Relaxed point defects in Mg2Cd3TeS4 (I-4m2)

Each is one defect in a periodic cell, named by the atoms that it adds and removes. Nearby atoms may have rearranged, and its site needn't be the most stable one. Unless it was free, the lattice is the bulk crystal's, which may come from another functional.

Tl in place of one Cd atom (Cd26Mg18S36Te9Tl, atomic moments summing to 0.7 μB), loosely relaxed in r2SCAN+rVV10:
90
Lattice="12.6327 0 0 0 12.6327 0 6.3163 6.3163 14.4531" pbc="T T T"
Cd 8.417 0 0.002
Cd 12.633 4.212 0.02
Cd 12.634 8.426 0.019
Cd 4.216 12.632 0.005
Cd 12.632 12.633 0.057
S 4.234 2.139 1.386
S 8.397 2.141 1.383
S 4.213 6.317 1.428
S 8.419 6.317 1.428
S 4.234 10.493 1.387
S 8.397 10.493 1.384
S 12.632 2.116 1.47
S 12.632 6.319 1.452
S 12.632 10.519 1.473
Mg 2.146 2.128 2.663
Mg 6.316 2.117 2.674
Mg 10.484 2.13 2.661
Mg 2.111 6.317 2.702
Mg 6.316 6.314 2.695
Mg 10.52 6.316 2.701
Mg 2.147 10.504 2.665
Mg 6.316 10.512 2.675
Mg 10.483 10.503 2.663
S 2.281 12.633 3.844
S 10.354 12.634 3.84
S 6.318 12.632 3.922
S 2.109 4.21 3.968
S 6.317 4.21 3.965
S 10.522 4.21 3.969
S 2.108 8.424 3.971
S 6.315 8.419 3.965
S 10.521 8.423 3.969
Cd 4.216 4.21 5.419
Cd 8.417 4.211 5.421
Cd 12.632 4.205 5.407
Cd 4.215 8.423 5.42
Cd 8.416 8.419 5.42
Cd 12.631 8.44 5.411
Cd 4.265 12.631 5.416
Cd 8.377 12.635 5.415
Tl 12.633 12.637 5.385
Te 4.218 6.318 7.226
Te 8.418 6.314 7.229
Te 12.634 6.32 7.221
Te 4.202 10.527 7.225
Te 8.428 10.529 7.224
Te 4.206 14.732 7.225
Te 8.428 14.738 7.226
Te 12.632 10.472 7.328
Te 12.627 14.804 7.326
Cd 6.316 6.316 9.037
Cd 10.527 6.315 9.035
Cd 14.742 6.313 9.037
Cd 6.315 10.516 9.03
Cd 6.315 14.749 9.034
Cd 10.485 10.508 9.086
Cd 14.777 10.506 9.085
Cd 10.485 14.754 9.084
Cd 14.777 14.752 9.085
S 6.317 8.417 10.49
S 10.507 8.397 10.517
S 14.757 8.396 10.518
S 6.316 12.631 10.469
S 10.501 12.632 10.495
S 14.763 12.63 10.496
S 6.317 16.848 10.492
S 10.507 16.865 10.517
S 14.758 16.864 10.519
Mg 12.632 12.632 11.71
Mg 8.405 8.408 11.781
Mg 12.632 8.411 11.752
Mg 16.861 8.409 11.78
Mg 8.399 12.632 11.759
Mg 16.866 12.631 11.759
Mg 8.406 16.858 11.781
Mg 12.631 16.85 11.752
Mg 16.861 16.856 11.781
S 12.632 6.314 13.015
S 8.407 10.529 13.017
S 12.632 10.539 12.969
S 16.859 10.529 13.018
S 8.407 14.736 13.016
S 12.633 14.724 12.971
S 16.86 14.735 13.016
S 8.404 6.317 13.055
S 16.862 6.317 13.053
Cd 10.538 10.554 14.412
Cd 14.726 10.555 14.41
Cd 10.538 14.712 14.411
Cd 14.728 14.712 14.41

Tl in place of one Cd atom (Cd26Mg18S36Te9Tl, charge -1), relaxed in r2SCAN+rVV10:
90
Lattice="12.6327 0 0 0 12.6327 0 6.3163 6.3163 14.4531" pbc="T T T"
Cd 12.637 4.264 0.027
Cd 12.635 8.47 0.037
Cd 4.221 12.636 0.024
Cd 8.414 12.638 0.024
Cd 12.633 12.626 0.075
S 4.259 2.189 1.329
S 8.369 2.195 1.323
S 12.633 2.148 1.441
S 4.251 10.479 1.38
S 8.376 10.476 1.374
S 4.203 6.336 1.451
S 8.431 6.338 1.45
S 12.633 6.36 1.467
S 12.631 10.537 1.508
Mg 2.171 2.194 2.627
Mg 10.459 2.203 2.619
Mg 6.316 2.127 2.662
Mg 6.317 6.345 2.708
Mg 6.315 10.537 2.697
Mg 2.181 10.556 2.689
Mg 10.446 10.553 2.682
Mg 2.098 6.368 2.752
Mg 10.535 6.37 2.751
S 2.427 12.728 3.743
S 10.188 12.732 3.717
S 6.314 12.656 3.933
S 2.094 4.242 3.976
S 6.316 4.229 3.958
S 10.539 4.245 3.976
S 6.318 8.444 3.994
S 2.085 8.473 4.028
S 10.551 8.474 4.029
Tl 12.619 11.824 4.945
Cd 8.427 4.25 5.402
Cd 4.207 4.25 5.405
Cd 4.258 12.711 5.433
Cd 8.379 12.712 5.427
Cd 12.634 3.914 5.473
Cd 4.212 8.489 5.452
Cd 8.425 8.484 5.452
Cd 12.637 8.396 5.581
Te 12.624 14.26 7.017
Te 12.634 6.104 7.204
Te 4.208 6.359 7.235
Te 8.426 6.356 7.233
Te 8.469 10.594 7.248
Te 4.201 14.805 7.249
Te 8.414 14.806 7.242
Te 4.178 10.594 7.253
Te 12.646 10.281 7.643
Cd 10.641 14.701 8.918
Cd 14.604 14.695 8.919
Cd 6.316 6.334 9.04
Cd 10.547 6.283 9.034
Cd 14.719 6.282 9.037
Cd 6.326 10.529 9.006
Cd 6.308 14.776 9.046
Cd 10.451 10.445 9.217
Cd 14.834 10.443 9.228
S 10.534 16.78 10.45
S 14.729 16.776 10.449
S 6.32 8.436 10.499
S 6.318 12.647 10.462
S 10.485 12.659 10.49
S 14.783 12.658 10.495
S 6.315 16.871 10.505
S 10.47 8.304 10.597
S 14.801 8.3 10.603
Mg 12.632 12.631 11.658
Mg 8.397 12.662 11.75
Mg 8.439 16.837 11.746
Mg 12.631 16.822 11.727
Mg 16.825 16.835 11.745
Mg 8.377 8.387 11.833
Mg 12.634 8.381 11.76
Mg 16.896 8.387 11.835
Mg 16.874 12.66 11.752
S 12.632 10.548 12.921
S 12.633 6.273 13.016
S 8.404 10.552 13.007
S 16.867 10.552 13.01
S 8.402 14.748 13.029
S 12.631 14.7 12.961
S 16.867 14.747 13.029
S 8.405 6.276 13.07
S 16.862 6.274 13.069
Cd 10.552 10.606 14.382
Cd 14.715 10.611 14.378
Cd 10.545 14.71 14.405
Cd 14.72 14.708 14.401

Li in place of one Cd atom (Cd26LiMg18S36Te9, charge +1), relaxed in r2SCAN+rVV10:
90
Lattice="12.6327 0 0 0 12.6327 0 6.3163 6.3163 14.4531" pbc="T T T"
Cd 12.634 4.192 0.044
Cd 12.634 8.443 0.044
S 4.232 2.108 1.41
S 8.402 2.109 1.411
S 4.228 6.315 1.43
S 8.405 6.316 1.432
S 4.23 10.524 1.412
S 8.401 10.524 1.412
S 12.633 2.081 1.451
S 12.633 6.317 1.484
S 12.632 10.553 1.452
Mg 2.137 2.053 2.664
Mg 6.317 2.086 2.693
Mg 10.496 2.056 2.665
Mg 2.142 6.317 2.68
Mg 6.315 6.315 2.712
Mg 10.491 6.316 2.681
Mg 6.316 10.546 2.694
Mg 2.136 10.579 2.667
Mg 10.495 10.579 2.667
S 2.153 12.634 3.942
S 10.48 12.634 3.94
S 2.145 4.183 3.958
S 6.318 4.198 3.965
S 10.49 4.184 3.961
S 2.145 8.45 3.96
S 6.316 8.433 3.964
S 10.488 8.45 3.96
S 6.317 12.633 3.987
Li 12.634 12.636 4.78
Cd 12.635 4.349 5.215
Cd 12.633 8.286 5.214
Cd 4.25 4.195 5.445
Cd 8.386 4.197 5.445
Cd 4.251 8.446 5.446
Cd 8.384 8.444 5.446
Cd 4.198 12.639 5.402
Cd 8.439 12.64 5.402
Te 4.224 6.318 7.22
Te 8.403 6.318 7.224
Te 12.631 6.317 7.216
Te 8.45 10.545 7.248
Te 8.447 14.732 7.249
Te 4.183 10.543 7.251
Te 12.635 11.214 7.28
Te 12.627 14.052 7.281
Te 4.181 14.733 7.251
Cd 10.47 6.311 9.047
Cd 14.792 6.309 9.048
Cd 6.318 10.522 9.035
Cd 6.314 14.74 9.037
Cd 6.312 6.314 9.064
Cd 10.511 10.593 9.097
Cd 14.758 10.594 9.106
Cd 10.5 14.663 9.107
Cd 14.754 14.661 9.103
S 10.549 8.438 10.447
S 14.717 8.436 10.449
S 6.317 8.425 10.488
S 6.316 12.631 10.483
S 6.314 16.837 10.49
S 10.546 16.822 10.452
S 14.717 16.82 10.451
S 10.491 12.626 10.61
S 14.774 12.629 10.614
Mg 8.43 8.431 11.745
Mg 16.837 8.43 11.746
Mg 8.427 16.832 11.748
Mg 16.835 16.831 11.748
Mg 12.632 8.419 11.757
Mg 8.366 12.63 11.818
Mg 12.631 12.629 11.816
Mg 16.901 12.631 11.821
Mg 12.632 16.839 11.758
S 8.435 6.316 12.988
S 12.632 6.313 12.991
S 16.83 6.315 12.989
S 8.407 10.512 13.042
S 12.633 10.511 13.018
S 16.86 10.512 13.043
S 8.406 14.749 13.041
S 12.632 14.747 13.018
S 16.86 14.749 13.044
Cd 6.316 6.317 14.416
Cd 10.533 6.315 14.44
Cd 14.732 6.316 14.44
Cd 10.529 10.526 14.445
Cd 14.737 10.528 14.446
Cd 10.528 14.738 14.446
Cd 14.736 14.737 14.446

Li in place of one Cd atom (Cd53LiMg36S72Te18, charge -1), relaxed in r2SCAN+rVV10:
180
Lattice="12.6327 12.6327 0 10.5272 2.1054 14.4531 16.8436 -8.4218 0" pbc="T T T"
Cd 12.637 -4.215 -0.001
Cd 16.844 -4.22 0.009
Cd 21.05 -4.209 0.003
Cd 4.201 -0.001 0.017
Cd 8.418 -0.002 0.005
Cd 12.64 -0.004 0.003
Cd 16.847 -0.002 0
Cd 21.052 0 -0.001
Cd 25.263 0.002 -0.001
Cd 8.419 4.216 0.004
Cd 12.638 4.212 0.001
Cd 16.844 4.211 -0.001
Cd 25.267 4.208 0.012
Cd 29.474 4.209 0.027
Cd 12.634 8.428 0.008
Cd 16.838 8.418 0.002
Cd 21.053 8.416 0.002
S 16.845 -6.311 1.44
S 8.424 -2.109 1.44
S 12.639 -2.108 1.44
S 16.845 -2.105 1.438
S 21.053 -2.103 1.441
S 4.214 2.114 1.434
S 8.422 2.107 1.438
S 12.635 2.104 1.438
S 16.844 2.104 1.439
S 21.056 2.104 1.441
S 25.266 2.097 1.436
S 8.425 6.318 1.441
S 12.635 6.315 1.437
S 16.839 6.313 1.442
S 21.054 6.311 1.44
S 25.266 6.322 1.435
S 12.635 10.519 1.44
S 16.846 10.517 1.435
Mg 18.951 -6.346 2.726
Mg 10.532 -2.108 2.704
Mg 14.745 -2.12 2.714
Mg 18.946 -2.119 2.714
Mg 23.161 -2.104 2.705
Mg 6.312 2.101 2.706
Mg 10.528 2.108 2.703
Mg 14.74 2.106 2.705
Mg 18.951 2.104 2.704
Mg 23.167 2.112 2.706
Mg 27.373 2.137 2.725
Mg 10.533 6.332 2.713
Mg 14.734 6.331 2.715
Mg 18.947 6.317 2.704
Mg 23.166 6.31 2.705
Mg 27.373 6.285 2.727
Mg 18.945 10.531 2.706
Mg 14.74 10.559 2.727
S 14.753 -4.218 3.974
S 18.937 -4.217 3.975
S 23.157 -4.211 3.97
S 6.307 0 3.977
S 10.527 0.002 3.969
S 14.739 -0.001 3.969
S 18.949 -0.002 3.969
S 23.163 0.002 3.97
S 27.383 0.008 3.972
S 10.528 4.214 3.968
S 14.738 4.213 3.969
S 18.951 4.21 3.972
S 23.173 4.211 3.979
S 27.408 4.211 3.975
S 31.55 4.212 3.973
S 14.724 8.43 3.974
S 18.945 8.421 3.971
S 23.164 8.421 3.971
Li 29.481 4.213 5.2
Cd 21.039 -4.236 5.419
Cd 8.411 0 5.416
Cd 12.633 0.001 5.423
Cd 16.844 -0.029 5.425
Cd 21.058 -0.004 5.42
Cd 25.283 0.025 5.417
Cd 8.419 4.215 5.42
Cd 12.632 4.244 5.424
Cd 16.844 4.21 5.422
Cd 21.069 4.212 5.416
Cd 25.339 4.209 5.393
Cd 16.824 8.446 5.418
Cd 21.055 8.423 5.417
Cd 25.285 8.397 5.418
Cd 16.776 12.636 5.392
Cd 16.846 -4.332 5.483
Cd 12.631 8.549 5.48
Te 29.473 2.321 7.138
Te 29.472 6.104 7.136
Te 21.035 -6.329 7.237
Te 12.636 -2.112 7.223
Te 16.845 -2.145 7.217
Te 21.052 -2.115 7.226
Te 25.268 -2.096 7.224
Te 8.418 2.106 7.23
Te 12.631 2.121 7.222
Te 16.841 2.093 7.224
Te 21.055 2.105 7.229
Te 25.278 2.118 7.235
Te 16.837 6.321 7.223
Te 21.053 6.317 7.23
Te 25.278 6.301 7.233
Te 12.632 6.362 7.215
Te 16.824 10.541 7.232
Te 21.052 10.528 7.23
Cd 23.141 -6.317 9.033
Cd 14.747 -2.114 9.033
Cd 18.941 -2.113 9.036
Cd 23.161 -2.107 9.034
Cd 27.38 -2.103 9.033
Cd 10.526 2.105 9.036
Cd 14.735 2.104 9.037
Cd 18.947 2.103 9.036
Cd 23.174 2.106 9.033
Cd 27.453 2.095 8.982
Cd 31.495 2.098 8.982
Cd 14.726 6.32 9.033
Cd 18.941 6.317 9.033
Cd 23.174 6.313 9.031
Cd 27.451 6.319 8.984
Cd 31.492 6.32 8.983
Cd 18.928 10.529 9.03
Cd 23.163 10.524 9.034
S 23.162 -4.21 10.491
S 14.738 -0.003 10.487
S 18.947 -0.001 10.49
S 23.159 0 10.49
S 27.376 0.006 10.476
S 10.53 4.211 10.487
S 14.738 4.21 10.487
S 18.948 4.21 10.49
S 23.157 4.21 10.492
S 27.373 4.208 10.467
S 31.578 4.209 10.467
S 14.734 8.428 10.475
S 18.95 8.421 10.488
S 23.158 8.419 10.488
S 27.374 8.412 10.477
S 31.578 8.413 10.479
S 18.95 12.631 10.491
S 23.161 12.631 10.488
Mg 21.048 -4.22 11.747
Mg 25.275 0.006 11.743
Mg 29.477 0.002 11.746
Mg 25.282 4.209 11.733
Mg 29.476 4.209 11.728
Mg 33.67 4.209 11.735
Mg 16.835 8.428 11.742
Mg 25.272 8.412 11.743
Mg 29.475 8.415 11.745
Mg 25.268 -4.211 11.759
Mg 12.633 -0.002 11.759
Mg 16.841 -0.003 11.759
Mg 21.054 -0.004 11.755
Mg 12.633 4.209 11.76
Mg 16.842 4.212 11.759
Mg 21.055 4.208 11.756
Mg 21.054 8.42 11.754
Mg 21.053 12.633 11.758
S 21.052 -2.11 13.016
S 25.269 -2.098 13.012
S 29.474 -2.102 13.014
S 12.628 2.103 13.022
S 16.838 2.105 13.022
S 21.054 2.102 13.023
S 25.267 2.109 13.015
S 29.476 2.108 13.015
S 33.685 2.106 13.014
S 16.842 6.323 13.014
S 21.054 6.314 13.02
S 25.266 6.31 13.014
S 29.475 6.311 13.016
S 33.69 6.31 13.018
S 37.9 6.316 13.022
S 21.056 10.523 13.016
S 25.264 10.517 13.011
S 29.474 10.52 13.017
Cd 31.582 6.312 14.45

Li in place of one Cd atom (Cd53LiMg36S72Te18, atomic moments summing to 0.6 μB), relaxed in r2SCAN+rVV10:
180
Lattice="12.6327 12.6327 0 10.5272 2.1054 14.4531 16.8436 -8.4218 0" pbc="T T T"
Cd 16.842 -4.215 0
Cd 0.007 -0.001 -0.001
Cd 8.42 0.003 0.005
Cd 12.628 -0.004 0.015
Cd 16.835 -0.005 0.023
Cd 21.053 -0.006 0.018
Cd 8.418 4.219 0.002
Cd 12.628 4.215 0.018
Cd 16.833 4.21 0.024
Cd 21.051 4.207 0.015
Cd 21.053 8.419 0.007
S 16.846 -6.316 1.432
S 8.429 -2.104 1.444
S 12.639 -2.115 1.445
S 4.237 2.11 1.409
S 8.432 2.114 1.443
S 25.244 2.103 1.406
S 8.425 6.322 1.447
S 25.244 6.328 1.406
S 12.638 10.524 1.429
S 16.869 10.519 1.41
S 16.84 -2.118 1.454
S 21.052 -2.117 1.452
S 12.64 2.105 1.454
S 16.832 2.102 1.461
S 21.043 2.099 1.455
S 12.636 6.327 1.45
S 16.835 6.322 1.455
S 21.046 6.316 1.45
Mg 18.978 -6.362 2.671
Mg 10.535 -2.097 2.711
Mg 14.737 -2.129 2.722
Mg 18.945 -2.142 2.715
Mg 23.162 -2.106 2.708
Mg 6.322 2.098 2.701
Mg 10.536 2.13 2.715
Mg 14.735 2.104 2.739
Mg 18.938 2.082 2.722
Mg 23.161 2.116 2.7
Mg 27.348 2.153 2.668
Mg 14.735 6.339 2.726
Mg 18.942 6.307 2.717
Mg 23.161 6.319 2.704
Mg 27.344 6.28 2.673
Mg 10.532 6.352 2.711
Mg 18.953 10.526 2.705
Mg 14.768 10.564 2.675
S 27.372 4.215 3.941
S 31.581 4.207 3.941
S 14.734 -4.257 3.972
S 18.955 -4.267 3.967
S 23.157 -4.216 3.97
S 6.305 -0.002 3.973
S 10.531 0.02 3.974
S 14.74 -0.021 3.993
S 18.941 -0.039 3.983
S 23.163 0.005 3.967
S 27.366 0.057 3.963
S 10.533 4.249 3.98
S 14.731 4.229 3.994
S 18.944 4.192 3.98
S 23.173 4.215 3.975
S 18.941 8.417 3.977
S 23.164 8.428 3.975
S 14.741 8.468 3.973
Li 29.476 4.212 4.987
Cd 16.845 -4.512 5.377
Cd 21.058 -4.239 5.429
Cd 16.844 -0.217 5.443
Cd 8.413 0 5.409
Cd 21.059 0.001 5.415
Cd 25.262 0.023 5.423
Cd 12.628 0.117 5.439
Cd 16.844 4.094 5.439
Cd 8.418 4.208 5.417
Cd 21.065 4.209 5.41
Cd 25.316 4.23 5.396
Cd 12.628 4.425 5.444
Cd 16.842 8.379 5.438
Cd 21.054 8.422 5.417
Cd 25.264 8.46 5.437
Cd 12.628 8.721 5.378
Cd 16.793 12.607 5.394
Te 21.043 -6.345 7.234
Te 16.843 -2.387 7.209
Te 21.053 -2.113 7.219
Te 25.264 -2.1 7.22
Te 12.641 -2.03 7.214
Te 16.843 1.941 7.211
Te 8.413 2.104 7.229
Te 21.064 2.104 7.228
Te 25.275 2.125 7.233
Te 12.632 2.266 7.214
Te 29.481 2.487 7.198
Te 29.473 5.935 7.198
Te 16.831 6.239 7.218
Te 21.055 6.315 7.226
Te 25.28 6.338 7.227
Te 12.627 6.595 7.211
Te 16.827 10.501 7.229
Te 21.052 10.528 7.227
Cd 23.149 -6.317 9.04
Cd 14.739 -2.12 9.025
Cd 18.947 -2.122 9.029
Cd 23.158 -2.104 9.034
Cd 27.368 -2.087 9.031
Cd 10.527 2.113 9.032
Cd 14.739 2.107 9.021
Cd 18.948 2.104 9.03
Cd 23.17 2.109 9.039
Cd 27.393 2.129 9.036
Cd 31.562 2.127 9.031
Cd 14.731 6.331 9.026
Cd 18.942 6.315 9.031
Cd 23.167 6.314 9.031
Cd 27.388 6.296 9.032
Cd 31.557 6.296 9.035
Cd 18.941 10.532 9.033
Cd 23.166 10.53 9.031
S 23.159 -4.209 10.485
S 14.745 -0.009 10.46
S 18.943 -0.018 10.467
S 23.161 0.001 10.484
S 27.38 0.028 10.476
S 10.537 4.234 10.472
S 14.735 4.222 10.463
S 18.947 4.204 10.48
S 23.16 4.213 10.491
S 27.366 4.214 10.519
S 31.58 4.208 10.517
S 14.726 8.443 10.47
S 18.948 8.421 10.478
S 23.165 8.423 10.478
S 27.381 8.4 10.471
S 31.571 8.396 10.474
S 18.948 12.632 10.492
S 23.168 12.643 10.478
Mg 21.049 -4.22 11.747
Mg 25.271 -4.202 11.746
Mg 12.642 -0.002 11.745
Mg 16.844 -0.004 11.747
Mg 21.049 -0.002 11.744
Mg 25.27 0.015 11.746
Mg 16.841 4.216 11.745
Mg 16.839 8.431 11.738
Mg 21.057 8.418 11.746
Mg 25.27 8.41 11.744
Mg 29.476 0.01 11.758
Mg 12.638 4.215 11.75
Mg 21.053 4.208 11.757
Mg 25.257 4.213 11.772
Mg 29.473 4.21 11.783
Mg 33.69 4.207 11.766
Mg 29.476 8.41 11.757
Mg 21.06 12.636 11.751
S 21.041 -2.108 12.999
S 25.272 -2.093 13.001
S 29.476 -2.1 13.009
S 12.64 2.106 13.004
S 16.852 2.106 12.998
S 21.053 2.099 13.016
S 25.262 2.105 13.029
S 29.47 2.101 13.038
S 33.678 2.097 13.019
S 16.846 6.326 13.001
S 21.055 6.317 13.019
S 25.26 6.321 13.029
S 29.467 6.318 13.037
S 33.675 6.316 13.015
S 37.905 6.325 13.006
S 21.062 10.524 13.007
S 25.274 10.52 12.998
S 29.481 10.521 13.004
Cd 23.155 -2.095 14.427
Cd 14.749 2.103 14.444
Cd 14.743 6.326 14.441
Cd 35.791 6.322 14.441
Cd 18.951 10.517 14.44
Cd 23.17 10.527 14.444
Cd 27.376 10.512 14.444

Sb in place of one Te atom (Cd54Mg36S72SbTe17, charge -1), relaxed in r2SCAN+rVV10:
180
Lattice="12.6327 12.6327 0 10.5272 2.1054 14.4531 16.8436 -8.4218 0" pbc="T T T"
Cd 12.642 -4.211 0.015
Cd 16.846 -4.212 0.018
Cd 21.049 -4.21 0.01
Cd 4.206 -0.001 0.01
Cd 8.416 -0.005 0.002
Cd 12.625 0.001 0.001
Cd 8.415 4.206 0.002
Cd 12.628 4.21 0
Cd 25.275 4.211 0.015
Cd 29.479 4.214 0.019
Cd 8.423 8.413 0
Cd 12.632 8.419 0
S 16.846 -6.315 1.446
S 8.422 -2.111 1.436
S 12.63 -2.097 1.439
S 16.847 -2.091 1.43
S 21.06 -2.092 1.427
S 4.21 2.105 1.44
S 8.421 2.101 1.438
S 12.628 2.106 1.438
S 16.844 2.11 1.428
S 21.056 2.11 1.429
S 25.265 2.093 1.434
S 8.423 6.309 1.439
S 12.631 6.313 1.438
S 16.846 6.311 1.428
S 21.055 6.314 1.432
S 25.271 6.316 1.446
S 12.633 10.517 1.436
S 16.848 10.513 1.427
Mg 18.948 -6.315 2.729
Mg 10.527 -2.109 2.702
Mg 14.742 -2.098 2.7
Mg 18.953 -2.097 2.697
Mg 23.158 -2.105 2.702
Mg 6.314 2.106 2.706
Mg 10.525 2.1 2.704
Mg 14.74 2.109 2.693
Mg 18.95 2.112 2.692
Mg 23.159 2.106 2.698
Mg 27.371 2.099 2.703
Mg 10.527 6.31 2.703
Mg 14.742 6.313 2.694
Mg 18.95 6.319 2.695
Mg 23.161 6.315 2.701
Mg 27.377 6.318 2.731
Mg 14.742 10.522 2.699
Mg 18.947 10.527 2.7
S 18.951 -4.187 3.95
S 14.739 -4.188 3.952
S 23.159 -4.208 3.966
S 6.314 -0.003 3.966
S 10.527 -0.003 3.97
S 14.738 0.012 3.962
S 18.951 0.014 3.961
S 23.159 0.001 3.967
S 27.37 -0.011 3.965
S 10.526 4.205 3.968
S 14.738 4.211 3.962
S 18.949 4.216 3.964
S 23.158 4.208 3.964
S 27.368 4.191 3.952
S 31.582 4.191 3.951
S 14.739 8.412 3.961
S 18.947 8.421 3.967
S 23.158 8.422 3.967
Cd 21.032 -4.232 5.416
Cd 8.414 0 5.418
Cd 12.637 -0.022 5.421
Cd 16.845 0.009 5.419
Cd 21.051 -0.012 5.422
Cd 25.266 0.012 5.422
Cd 8.415 4.211 5.419
Cd 12.634 4.196 5.416
Cd 16.844 4.223 5.414
Cd 21.059 4.21 5.416
Cd 25.284 4.229 5.413
Cd 12.634 8.415 5.421
Cd 16.839 8.44 5.421
Cd 21.058 8.422 5.418
Cd 25.287 8.396 5.412
Cd 16.82 12.657 5.415
Cd 16.846 -4.284 5.469
Cd 29.474 4.29 5.467
Te 21.07 -6.315 7.236
Te 12.651 -2.125 7.226
Te 16.848 -2.08 7.22
Te 21.041 -2.118 7.227
Te 25.263 -2.103 7.226
Te 8.441 2.105 7.228
Te 12.643 2.09 7.224
Te 16.844 2.125 7.225
Te 21.057 2.103 7.226
Te 25.279 2.117 7.227
Te 29.476 2.086 7.219
Te 12.627 6.294 7.225
Te 16.83 6.327 7.223
Te 21.034 6.314 7.226
Te 25.246 6.312 7.232
Sb 29.476 6.316 7.223
Te 16.83 10.544 7.227
Te 21.057 10.527 7.23
Cd 23.166 -6.315 9.034
Cd 14.763 -2.129 9.039
Cd 18.93 -2.125 9.042
Cd 23.148 -2.109 9.03
Cd 27.369 -2.102 9.037
Cd 10.54 2.103 9.038
Cd 14.743 2.098 9.038
Cd 18.95 2.101 9.034
Cd 23.173 2.106 9.03
Cd 27.392 2.122 9.039
Cd 31.561 2.126 9.038
Cd 14.729 6.32 9.038
Cd 18.934 6.317 9.033
Cd 23.153 6.315 9.03
Cd 27.45 6.312 8.984
Cd 31.498 6.318 8.985
Cd 18.938 10.533 9.029
Cd 23.177 10.522 9.028
S 23.174 -4.208 10.492
S 14.738 -0.001 10.488
S 18.954 0.003 10.488
S 23.162 -0.001 10.486
S 27.369 -0.002 10.488
S 10.533 4.21 10.488
S 14.737 4.209 10.487
S 18.943 4.212 10.486
S 23.149 4.209 10.489
S 27.351 4.208 10.501
S 31.606 4.211 10.5
S 14.738 8.421 10.486
S 18.944 8.424 10.484
S 23.15 8.421 10.488
S 27.352 8.42 10.501
S 31.606 8.424 10.502
S 18.963 12.632 10.491
S 23.165 12.628 10.487
Mg 16.845 -0.002 11.75
Mg 29.479 4.214 11.721
Mg 21.048 8.421 11.75
Mg 25.261 8.42 11.749
Mg 29.479 8.417 11.722
Mg 21.064 -4.21 11.757
Mg 25.273 -4.211 11.761
Mg 12.637 -0.001 11.756
Mg 21.057 -0.002 11.754
Mg 25.267 -0.002 11.755
Mg 29.476 0 11.752
Mg 12.635 4.21 11.759
Mg 16.84 4.209 11.755
Mg 21.048 4.21 11.752
Mg 25.26 4.209 11.75
Mg 33.696 4.212 11.753
Mg 16.839 8.42 11.752
Mg 21.063 12.631 11.757
S 21.068 -2.101 13.026
S 25.271 -2.106 13.024
S 29.475 -2.106 13.02
S 12.63 2.105 13.021
S 16.838 2.104 13.019
S 21.047 2.107 13.017
S 25.254 2.103 13.019
S 29.477 2.109 13.007
S 33.696 2.101 13.015
S 16.839 6.314 13.019
S 21.048 6.316 13.017
S 25.254 6.315 13.019
S 29.479 6.315 13.005
S 33.703 6.316 13.024
S 37.905 6.314 13.023
S 21.055 10.522 13.017
S 25.258 10.526 13.018
S 29.48 10.523 13.008
Cd 18.95 -2.11 14.444
Cd 27.372 2.112 14.438
Cd 31.582 2.114 14.438
Cd 27.377 6.316 14.432
Cd 31.581 6.318 14.435
Cd 27.376 10.518 14.437
